Relaxed point defects in Sc2Se2Te (R-3m)

Each is one defect in a periodic cell, named by the atoms that it adds and removes. Nearby atoms may have rearranged, and its site needn't be the most stable one. Unless it was free, the lattice is the bulk crystal's, which may come from another functional.

Sc in place of one Te atom (Sc21Se20Te9, charge +2, atomic moments summing to 1.8 μB), relaxed in r2SCAN+rVV10:
50
Lattice="9.9371 -3.4423 0 -3.9749 2.2949 -9.6297 0 13.7693 0" pbc="T T T"
Te 3.951 2.337 -9.601
Te 3.938 9.286 -9.611
Sc -2 14.839 -7.98
Sc -0.137 11.464 -7.895
Sc 1.996 1.189 -7.686
Sc 5.898 1.219 -7.654
Sc 0.003 4.609 -7.715
Sc -1.99 8.026 -7.693
Sc 1.972 8.045 -7.711
Sc 5.916 8.058 -7.746
Sc 3.957 4.642 -7.632
Sc 3.81 11.462 -7.642
Se -2.038 3.338 -6.519
Se 5.968 10.414 -6.478
Se 3.941 0.004 -6.431
Se 1.938 3.445 -6.407
Se 5.955 3.47 -6.393
Se -0.027 6.868 -6.437
Se 3.961 6.937 -6.408
Se -2.024 10.359 -6.379
Se 1.83 10.356 -6.367
Se -0.103 13.745 -6.407
Sc 7.897 11.493 -4.845
Sc -0.054 11.446 -4.63
Se 4.011 2.349 -3.345
Se 7.937 2.363 -3.274
Se 1.943 5.738 -3.298
Se 5.922 5.789 -3.282
Se -0.069 9.167 -3.314
Se 3.965 9.191 -3.322
Se 1.961 12.672 -3.332
Se 6.008 -1.137 -3.222
Se -0.094 2.276 -3.22
Se 7.968 9.314 -3.197
Sc 2.071 1.175 -2.141
Sc 1.939 8.07 -2.078
Sc 3.858 11.445 -2.055
Sc 5.975 1.24 -2.018
Sc 3.935 4.621 -2.024
Sc -0.036 4.678 -2.004
Sc 7.911 4.686 -1.991
Sc 5.917 8.041 -1.998
Sc 7.912 -2.253 -1.73
Te 1.868 10.352 -0.154
Te 3.93 0.008 -0.117
Te 1.902 3.369 -0.055
Te 3.911 6.866 -0.078
Te 5.94 3.457 -0.025
Te 9.906 3.473 -0.027
Te 5.921 10.351 -0.006

Sc in place of one Te atom (Sc21Se20Te9, charge +4, atomic moments summing to 0.7 μB), loosely relaxed in r2SCAN+rVV10:
50
Lattice="9.9371 -3.4423 0 -3.9749 2.2949 -9.6297 0 13.7693 0" pbc="T T T"
Te -0.124 2.315 -9.551
Te 4.035 2.28 -9.565
Te -2.034 5.697 -9.552
Te 0.004 9.163 -9.571
Te 2.171 12.672 -9.597
Te 1.965 5.765 -9.532
Te 5.978 5.816 -9.536
Te -1.991 12.733 -9.486
Te 3.922 9.27 -9.429
Sc 0.053 11.498 -7.847
Sc 2.087 1.229 -7.632
Sc 3.972 4.666 -7.566
Sc -1.956 8.05 -7.582
Sc -0.007 4.59 -7.543
Sc 1.947 7.95 -7.516
Sc 5.918 8.086 -7.538
Sc 5.986 1.377 -7.428
Sc 3.862 11.477 -7.391
Sc -1.851 14.898 -7.396
Se 4.023 0.051 -6.338
Se -2.037 3.451 -6.317
Se 2.002 3.453 -6.316
Se -0.041 6.875 -6.262
Se 3.972 6.92 -6.255
Se -1.912 10.409 -6.332
Se 5.965 10.409 -6.329
Se 0.142 13.71 -6.277
Se 5.984 3.612 -6.234
Se 1.878 10.315 -6.236
Sc -0.026 11.503 -4.714
Se 4.049 2.39 -3.253
Se 5.841 -1.024 -3.233
Se 0.014 2.343 -3.16
Se 7.938 2.352 -3.159
Se 1.986 5.803 -3.198
Se 5.98 5.795 -3.174
Se 3.967 9.236 -3.163
Se -0.032 9.258 -3.112
Se 8.048 9.228 -3.036
Se 1.859 12.634 -3.012
Sc 7.823 -2.083 -2.07
Sc 2.108 1.322 -2.032
Sc 5.963 1.225 -1.877
Sc 7.875 4.583 -1.855
Sc 0.013 4.668 -1.91
Sc 3.973 4.653 -1.944
Sc 2.025 8.026 -1.89
Sc 5.92 8.05 -1.911
Sc 3.984 11.483 -1.868
Sc -0.04 11.379 -1.626

Sc in place of one Te atom (Sc21Se20Te9, charge -2, atomic moments summing to 0.7 μB), loosely relaxed in r2SCAN+rVV10:
50
Lattice="9.9371 -3.4423 0 -3.9749 2.2949 -9.6297 0 13.7693 0" pbc="T T T"
Te -0.094 2.336 -9.566
Te 3.97 2.355 -9.598
Te -1.965 5.805 -9.616
Te 2.018 5.774 -9.594
Te -3.96 9.206 -9.601
Te 0.022 9.24 -9.615
Te 2.038 12.678 -9.583
Sc 5.95 0.877 -7.908
Sc 1.941 1.184 -7.658
Sc 2.024 8.074 -7.681
Sc 0.037 11.528 -7.711
Sc -0.007 4.574 -7.624
Sc 4.02 4.575 -7.615
Sc -1.994 8.023 -7.628
Sc 5.987 8.059 -7.611
Sc 4.019 11.572 -7.553
Sc -2.048 14.97 -7.517
Se 5.992 3.304 -6.495
Se 3.966 0.1 -6.374
Se -2 3.515 -6.353
Se 1.997 3.468 -6.359
Se 0.051 6.893 -6.437
Se 3.984 6.898 -6.392
Se -1.953 10.349 -6.385
Se 1.983 10.34 -6.394
Se -0.009 13.761 -6.369
Se 5.945 10.279 -6.274
Se 0.008 8.595 -3.496
Se 4.036 2.414 -3.269
Se 5.839 -1.059 -3.231
Se 7.896 2.239 -3.208
Se -0.029 2.353 -3.215
Se 2.034 5.69 -3.22
Se 6.034 5.828 -3.216
Se 3.948 9.253 -3.194
Se 8.099 9.328 -2.955
Se 1.833 12.726 -2.922
Sc -0.021 10.916 -2.56
Sc 2.05 1.387 -1.952
Sc -0.009 4.636 -1.954
Sc 7.841 -2.056 -1.902
Sc 5.881 1.178 -1.883
Sc 7.939 4.519 -1.949
Sc 4.047 4.652 -1.936
Sc 2.021 7.972 -1.937
Sc 5.949 8.114 -1.926
Sc 4.001 11.502 -1.829
Sc -0.004 12.99 -0.681
Te 8.096 7.027 -0.073
Te 1.794 10.478 -0.073
